Relaxed structures: F-43m GaSb(110) on Pnma CaTiO3(100)

3 cells of GaSb(110) on 2 of CaTiO3(100), with [1-1-2] along [010]; the film is strained by +1.8% and +1.4% in the plane and −0.7% along its normal. The learned potential PET-MAD placed the film on the substrate, for up to three pairs of terminations. DFT then relaxed up to 6 Å on each side of the interface, with the rest of the substrate held and the rest of the film rigid, and the same atoms of each slab alone.

The interface (28 Ca, 33 Ga, 84 O, 33 Sb and 28 Ti atoms), relaxed in r2SCAN+rVV10:
206
Lattice="0 7.62 0 -10.725 0 0 0 0 56" pbc="T T F"
O -7.066 0.098 7.114
O -1.703 0.098 7.114
O -7.066 3.716 7.11
O -1.704 3.716 7.11
O -10.36 1.906 7.766
O -4.997 1.906 7.766
Ca -8.032 5.717 7.869
Ca -2.67 5.717 7.869
O -5.432 5.716 7.991
O -0.069 5.716 7.991
Ti -5.592 0.077 8.063
Ti -0.229 0.077 8.063
Ti -5.592 3.736 8.061
Ti -0.23 3.736 8.061
Ca -8.136 1.908 8.186
Ca -2.773 1.908 8.186
O -9.077 4.031 9.132
O -3.715 4.031 9.132
O -9.077 7.401 9.132
O -3.715 7.401 9.132
O -6.397 0.264 9.684
O -1.035 0.264 9.684
O -6.396 3.547 9.685
O -1.033 3.547 9.685
Ca -10.694 5.715 10.518
Ca -5.332 5.715 10.518
O -8.434 1.906 10.66
O -3.071 1.906 10.66
Ti -8.12 3.816 10.722
Ti -2.758 3.816 10.722
Ti -8.121 7.617 10.722
Ti -2.758 7.617 10.722
O -7.649 5.715 10.818
O -2.286 5.715 10.818
Ca -5.449 1.905 11.045
Ca -0.086 1.905 11.045
O -9.606 4.124 11.888
O -4.244 4.124 11.888
O -9.606 7.306 11.889
O -4.244 7.306 11.889
O -6.922 0.304 12.333
O -1.559 0.304 12.333
O -6.922 3.506 12.333
O -1.559 3.506 12.333
Ca -8.088 5.715 13.251
Ca -2.725 5.715 13.251
O -10.317 1.905 13.376
O -4.954 1.905 13.376
Ti -5.363 0 13.475
Ti 0 0 13.475
Ti -5.363 3.81 13.475
Ti 0 3.81 13.475
O -5.771 5.715 13.575
O -0.408 5.715 13.575
Ca -8 1.905 13.7
Ca -2.637 1.905 13.7
O -9.166 4.114 14.618
O -3.803 4.114 14.618
O -9.166 7.316 14.618
O -3.803 7.316 14.618
O -6.485 0.304 15.055
O -1.122 0.304 15.055
O -6.485 3.506 15.055
O -1.122 3.506 15.055
Ca -10.681 5.715 15.973
Ca -5.319 5.715 15.973
O -8.452 1.905 16.098
O -3.089 1.905 16.098
Ti -8.044 0 16.197
Ti -2.681 0 16.197
Ti -8.044 3.81 16.197
Ti -2.681 3.81 16.197
O -7.636 5.715 16.297
O -2.273 5.715 16.297
Ca -5.406 1.905 16.422
Ca -0.044 1.905 16.422
O -9.603 4.114 17.34
O -4.24 4.114 17.34
O -9.603 7.316 17.34
O -4.24 7.316 17.34
O -6.922 0.304 17.777
O -1.559 0.304 17.777
O -6.922 3.506 17.777
O -1.559 3.506 17.777
Ca -8.088 5.715 18.695
Ca -2.725 5.715 18.695
O -10.317 1.905 18.82
O -4.954 1.905 18.82
Ti -5.363 0 18.919
Ti 0 0 18.919
Ti -5.363 3.81 18.919
Ti 0 3.81 18.919
O -5.771 5.715 19.019
O -0.408 5.715 19.019
Ca -8 1.905 19.144
Ca -2.637 1.905 19.144
O -3.79 7.325 20.023
O -9.169 4.138 20.087
O -3.817 4.103 20.095
O -9.181 7.315 20.06
O -6.474 0.306 20.532
O -1.132 0.304 20.489
O -6.482 3.503 20.534
O -1.103 3.531 20.523
Ca -10.7 5.701 21.353
O -8.472 1.92 21.502
Ca -5.301 5.716 21.48
O -3.042 1.915 21.563
Ti -8.026 3.841 21.586
Ti -2.702 3.82 21.646
Ti -2.693 7.606 21.604
Ti -7.977 0.045 21.683
O -2.311 5.711 21.703
Ca -0.038 1.893 21.778
O -7.61 5.707 21.767
Ca -5.396 1.885 21.897
O -9.646 7.215 22.717
O -4.305 7.463 22.655
O -4.172 4.044 22.88
O -9.58 4.17 22.861
O -1.619 0.185 23.236
O -7.095 0.334 23.306
O -7.031 3.48 23.261
O -1.58 3.529 23.301
O -10.392 1.816 24.082
Ca -2.684 5.77 24.091
Ca -2.827 1.826 24.243
O -5.685 5.745 24.194
Ca -8.018 5.783 24.213
Ti -10.624 7.581 24.185
O -5.112 1.956 24.306
Ti -5.595 3.824 24.328
Ti -10.709 3.879 24.263
Ti -5.21 7.589 24.424
O -0.422 5.683 24.476
Ca -8.077 1.933 24.815
O -3.692 7.469 25.227
O -9.256 7.372 25.444
O -9.623 3.597 25.781
O -6.546 3.838 25.877
Sb -3.06 4.613 27.005
Ga -2.084 2.109 27.089
Sb -6.403 7.41 27.134
Ga -9.011 0.029 27.319
Ga -5.709 4.781 27.327
Sb -10.171 2.514 27.47
Ga -2.185 6.021 29.137
Sb -10.199 6.217 29.231
Ga -5.557 1.02 29.314
Sb -2.91 0.966 29.311
Sb -6.502 3.525 29.452
Ga -9.101 3.811 29.462
Sb -10.125 2.348 31.43
Ga -2.062 2.303 31.432
Sb -2.914 4.833 31.407
Ga -9.233 7.434 31.408
Sb -6.541 7.379 31.426
Ga -5.568 4.888 31.491
Sb -2.952 1.04 33.571
Ga -5.626 1.056 33.57
Ga -9.201 3.596 33.57
Sb -6.527 3.58 33.571
Sb -10.102 6.12 33.571
Ga -2.051 6.136 33.57
Sb -10.102 2.31 35.715
Ga -2.051 2.326 35.714
Ga -5.626 4.866 35.714
Sb -2.952 4.85 35.715
Ga -9.201 7.406 35.714
Sb -6.527 7.39 35.715
Sb -2.952 1.04 37.859
Ga -5.626 1.056 37.859
Ga -9.201 3.596 37.859
Sb -6.527 3.58 37.859
Sb -10.102 6.12 37.859
Ga -2.051 6.136 37.859
Sb -10.102 2.31 40.004
Ga -2.051 2.326 40.003
Ga -5.626 4.866 40.003
Sb -2.952 4.85 40.004
Ga -9.201 7.406 40.003
Sb -6.527 7.39 40.004
Sb -2.952 1.04 42.148
Ga -5.626 1.056 42.147
Ga -9.201 3.596 42.147
Sb -6.527 3.58 42.148
Sb -10.102 6.12 42.148
Ga -2.051 6.136 42.147
Sb -10.084 2.33 44.308
Ga -2.04 2.336 44.282
Ga -5.615 4.876 44.282
Sb -2.934 4.87 44.308
Ga -9.19 7.416 44.282
Sb -6.509 7.41 44.308
Sb -2.962 1.021 46.411
Sb -6.537 3.561 46.411
Sb -10.112 6.101 46.411
Ga -5.638 1.036 46.52
Ga -9.213 3.576 46.52
Ga -2.063 6.116 46.52
Ga -8.941 0.154 48.059
Ga -1.791 2.694 48.059
Ga -5.366 5.234 48.059
Sb -9.991 2.464 48.82
Sb -2.841 5.004 48.82
Sb -6.416 7.544 48.82

The strained slab of F-43m GaSb(110) alone (33 Ga and 33 Sb atoms), relaxed in r2SCAN+rVV10:
66
Lattice="0 7.62 0 -10.725 0 0 0 0 35.84" pbc="T T F"
Sb -10.11 2.364 6.979
Sb -2.959 4.904 6.979
Sb -6.534 7.444 6.979
Ga -9.059 0.053 7.729
Ga -1.91 2.593 7.729
Ga -5.485 5.133 7.729
Ga -5.758 0.93 9.283
Ga -9.333 3.47 9.283
Ga -2.183 6.009 9.283
Sb -3.084 0.915 9.372
Sb -6.659 3.455 9.372
Sb -10.234 5.995 9.372
Sb -10.21 2.226 11.474
Ga -2.162 2.235 11.502
Ga -5.737 4.775 11.502
Sb -3.059 4.766 11.475
Ga -9.312 7.315 11.502
Sb -6.635 7.306 11.474
Sb -3.07 0.942 13.632
Ga -5.744 0.958 13.631
Ga -9.319 3.498 13.631
Sb -6.644 3.482 13.632
Sb -10.22 6.022 13.632
Ga -2.168 6.038 13.631
Sb -10.22 2.212 15.776
Ga -2.168 2.228 15.776
Ga -5.744 4.768 15.776
Sb -3.07 4.752 15.776
Ga -9.319 7.308 15.776
Sb -6.644 7.292 15.776
Sb -3.07 0.942 17.92
Ga -5.744 0.958 17.92
Ga -9.319 3.498 17.92
Sb -6.644 3.482 17.92
Sb -10.22 6.022 17.92
Ga -2.168 6.038 17.92
Sb -10.22 2.212 20.065
Ga -2.168 2.228 20.064
Ga -5.744 4.768 20.064
Sb -3.07 4.752 20.065
Ga -9.319 7.308 20.064
Sb -6.644 7.292 20.065
Sb -3.07 0.942 22.209
Ga -5.744 0.958 22.209
Ga -9.319 3.498 22.209
Sb -6.644 3.482 22.209
Sb -10.22 6.022 22.209
Ga -2.168 6.038 22.209
Ga -2.157 2.238 24.343
Ga -5.732 4.778 24.343
Ga -9.307 7.318 24.343
Sb -10.201 2.232 24.37
Sb -3.051 4.772 24.37
Sb -6.626 7.312 24.37
Sb -3.079 0.923 26.472
Sb -6.654 3.463 26.472
Sb -10.229 6.003 26.472
Ga -5.756 0.938 26.581
Ga -9.331 3.478 26.581
Ga -2.181 6.018 26.581
Ga -9.058 0.056 28.12
Ga -1.908 2.596 28.12
Ga -5.483 5.136 28.12
Sb -10.108 2.366 28.881
Sb -2.958 4.906 28.881
Sb -6.534 7.446 28.881
